Relaxed surfaces of Sr2CoAlO5 (Ima2)

Miller indices refer to the conventional cell with roughly a = 15.3 Å, b = 5.6 Å, c = 5.4 Å. A slab's termination, or an adsorbate's site, needn't be the most stable one. Unless it was free, the lattice is the bulk crystal's, which may come from another functional.

A (110) slab (8 Al, 8 Co, 40 O and 16 Sr atoms), relaxed in r2SCAN with the first 30 atoms held:
72
Lattice="8.5246 0 0 -3.4081 10.2272 0 0 0 26.1017" pbc="T T F"
Sr 7.156 2.396 11.085
Sr 5.452 7.509 11.085
Al 4.322 4.138 11.311
Al 2.618 9.252 11.311
O 5.884 4.917 11.477
O 4.18 10.03 11.477
O 0.283 4.325 11.647
O -1.421 9.439 11.647
O 1.149 1.773 11.684
O -0.555 6.887 11.684
Sr 3.466 1.166 12.556
O 3.12 3.996 12.578
Sr 1.762 6.279 12.556
O 1.416 9.109 12.578
Co 1.041 3.277 13.051
Co -0.663 8.39 13.051
Sr 0.366 0.133 13.546
O 7.471 2.605 13.523
Sr -1.338 5.246 13.546
O 5.767 7.718 13.523
O 1.856 2.009 14.417
O 0.152 7.122 14.417
O 1.017 4.57 14.455
O -0.687 9.684 14.455
O 4.706 1.683 14.625
O 3.002 6.797 14.625
Al 6.423 1.997 14.791
Al 4.719 7.111 14.791
Sr 3.497 4.017 15.016
Sr 1.793 9.13 15.016
O 5.336 1.824 8.036
O 3.623 7.24 8.049
Sr 6.997 0.013 8.176
Co 5.382 7.544 8.21
Sr 5.577 4.187 8.411
O -1.917 6.492 8.865
O -2.706 9.081 8.932
O -0.032 1.398 9.231
O -0.829 4.065 9.287
O 2.731 0.892 9.423
Al 4.408 1.288 9.399
O 1.036 6.249 9.367
Al 2.746 6.483 9.433
Sr -0.183 8.503 9.642
Sr 1.508 3.313 9.661
O 3.562 4.938 9.836
O 1.832 9.997 9.886
Co 1 0.422 10.326
Co -0.591 5.505 10.326
O 4.671 2.507 10.684
O 3.022 7.574 10.804
O 5.417 5.537 15.322
O 7.107 0.469 15.393
Co 2.744 0.926 15.771
Co 1.062 6.118 15.777
O 4.929 8.214 16.195
O 6.531 3.058 16.28
Sr -1.045 8.146 16.447
Sr 0.568 3.071 16.451
O 1.026 0.558 16.705
Al 6.286 4.789 16.676
O -0.652 5.465 16.717
Al 4.65 9.918 16.694
O 0.389 10.135 16.811
O 1.319 7.502 16.876
O 3.2 2.505 17.237
O 2.248 5.032 17.166
Sr 5.389 1.27 17.721
Co 3.533 4.083 17.89
Sr 3.374 7.312 17.891
O 5.125 4.901 18.053
O 3.586 9.747 18.055

A (110) slab (4 Al, 4 Co, 20 O and 8 Sr atoms), relaxed in r2SCAN with the first 15 atoms held:
36
Lattice="5.3901 0 0 2.695 8.0874 0 0 0 25.6292" pbc="T T F"
O 4.518 5.217 10.803
Sr 5.38 7.547 11.085
Al 2.831 5.409 11.311
O 2.586 7.137 11.477
O 1.376 1.636 11.647
O 4.071 1.65 11.684
Sr 5.38 3.657 12.556
O 2.586 4.223 12.578
Co 2.611 2.023 13.051
Sr 5.38 0.39 13.546
O 5.281 7.911 13.523
O 4.071 2.396 14.417
O 1.376 2.41 14.455
O 5.281 4.997 14.625
Al 5.526 6.725 14.791
O 5.136 5.782 8.082
Co 5.408 7.588 8.231
Sr 2.7 6.615 8.385
O 4.029 0.46 8.935
O 1.329 0.371 9.13
O 5.29 2.949 9.357
Al 5.504 4.649 9.44
Sr 2.676 2.517 9.686
O 1.833 4.934 9.858
Co 5.343 1.16 10.344
Sr 2.726 4.584 15.027
O 7.25 6.895 15.224
Co 5.393 2.882 15.795
O 4.565 7.169 16.237
Sr 2.719 1.485 16.482
O 5.37 1.084 16.575
Al 2.822 7.429 16.655
O 1.339 3.504 16.802
O 4.181 3.563 16.795
Sr 5.586 5.412 17.773
O 2.303 6.458 17.959

A (310) slab (6 Al, 6 Co, 30 O and 12 Sr atoms, net moment 0.3 μB), relaxed in r2SCAN with the first 21 atoms held:
54
Lattice="5.3901 0 0 2.695 11.4392 0 0 0 26.7225" pbc="T T F"
Sr 5.38 1.212 11.315
O 4.071 10.44 11.457
O 6.766 10.47 11.483
Al 5.526 4.97 11.855
Sr 5.38 8.254 11.979
O 1.823 5.377 12.214
Co 2.611 0 12.517
O 5.281 3.365 12.517
O 2.586 8.075 12.516
O 4.518 6.062 12.819
Sr 2.685 3.186 13.055
Al 2.831 6.47 13.178
O 1.376 0.999 13.576
O 4.071 0.969 13.55
Sr 2.685 10.227 13.718
O 5.281 9.716 13.963
Co 5.306 2.146 14.408
O 2.586 6.014 14.853
Sr 5.38 5.504 15.098
O 1.376 3.292 15.24
O 4.071 3.322 15.266
O 4.935 6.391 7.533
O 1.835 1.134 8.12
Sr 5.469 4.18 8.104
Al 0.21 0.692 8.297
O 4.515 1.962 8.644
O 2.418 3.9 8.803
O 2.54 10.627 8.911
Co 5.302 7.196 8.993
Al 2.799 2.251 9.16
Sr 5.39 10.401 9.365
O 6.648 8.121 9.755
Sr 2.688 6.032 9.945
O 3.962 8.215 9.864
O 5.254 5.432 10.167
Co 2.64 9.303 10.625
O 2.642 1.626 10.806
Sr 2.682 1.117 15.742
Al 5.522 9.277 15.664
O 7.229 9.635 16.057
O 5.349 0.933 16.173
O 5.182 7.648 16.21
Co 2.658 4.1 16.537
O 4.562 10.353 16.723
Sr 2.614 7.325 16.861
Al 2.839 10.816 16.981
O 1.291 5.234 17.288
O 4.029 5.31 17.406
Sr 5.373 3.018 17.528
O 2.71 2.71 17.647
Co 5.362 6.419 17.928
O 7.832 10.712 18.65
O 5.977 7.668 18.948
Sr 5.628 9.974 18.952

A (101) slab (6 Al, 6 Co, 30 O and 12 Sr atoms, net moment 2 μB), relaxed in r2SCAN with the first 20 atoms held:
54
Lattice="5.7206 0 0 -2.8603 8.0304 0 0 0 30.1307" pbc="T T F"
Sr 2.975 4.621 12.276
Co 0 6.25 12.777
O 0.973 2.047 13.305
Sr 2.745 7.829 13.419
O 3.196 0.323 13.501
O 1.41 5.633 14.108
O -1.41 5.887 14.198
Al 2.43 1.709 14.254
O 3.196 3.258 14.546
Sr -0.115 3.716 14.815
Co 2.86 5.345 15.316
O 1.887 1.142 15.844
Sr 0.115 6.925 15.958
O 2.524 7.449 16.039
O 1.45 4.728 16.647
O -1.45 4.982 16.737
Al 0.43 0.804 16.793
O -0.336 2.354 17.085
Sr 2.975 2.812 17.353
Co 0 4.441 17.855
Co 2.746 0.423 8.266
O 3.076 2.188 8.324
O 0.757 3.812 8.445
Sr -0.219 1.735 8.496
O 1.284 7.521 8.751
O -1.593 7.775 8.911
Al 2.291 3.587 9.181
O 3.184 5.021 9.611
Sr -0.179 5.549 9.682
Co 2.763 6.906 10.058
O 1.957 2.901 10.814
O -0.494 1.5 10.913
Sr 2.987 0.731 11.119
O 1.502 6.612 11.465
Al 0.443 2.706 11.721
O -1.355 6.814 11.653
O -0.239 4.273 12.077
O 0.93 0.248 18.435
Sr 2.672 6.025 18.39
O 0.224 6.469 18.599
O 1.295 3.893 19.127
O 4.083 4.11 19.283
Al -0.46 7.88 19.352
O 3.279 1.297 19.646
Sr -0.153 2.002 19.947
Co 2.826 3.727 20.545
Sr 0.048 5.055 20.994
O 2.429 5.716 20.992
O -0.972 7.373 21.041
O 1.562 3.068 21.546
Al 3.116 7.137 21.563
O 4.159 3.34 21.713
O 5.24 0.429 22.243
Sr 3.04 1.305 22.269
